Relaxed structures from a DFT study of gaseous Hf(OH)2; name: dihydroxohafnium

They can include metastable forms and fragments. An ion may have rearranged or come apart. Learned potentials proposed many of the starting structures.

The neutral form of Hf(OH)2 (2 H, 1 Hf and 2 O atoms, singlet), relaxed in ωB97X-D3(BJ):
5
pbc="F F F"
Hf -0.465 0.493 0.017
O -1.323 -1.055 -0.708
H -1.433 -1.952 -1.011
O 1.156 1.235 0.712
H 2.066 1.279 0.99

The cation of Hf(OH)2 (2 H, 1 Hf and 2 O atoms, charge +1, doublet), relaxed in ωB97X-D3(BJ):
5
pbc="F F F"
Hf -0.724 0.817 -0.056
O -1.12 -0.907 -0.601
H -1.053 -1.844 -0.8
O 0.995 1.047 0.592
H 1.902 0.887 0.865

The anion of Hf(OH)2 (2 H, 1 Hf and 2 O atoms, charge -1, doublet), relaxed in ωB97X-D3(BJ):
5
pbc="F F F"
Hf 0.015 -0.043 0.041
O -1.393 -1.214 -0.729
H -2.079 -1.738 -1.124
O 1.405 1.183 0.757
H 2.052 1.812 1.055
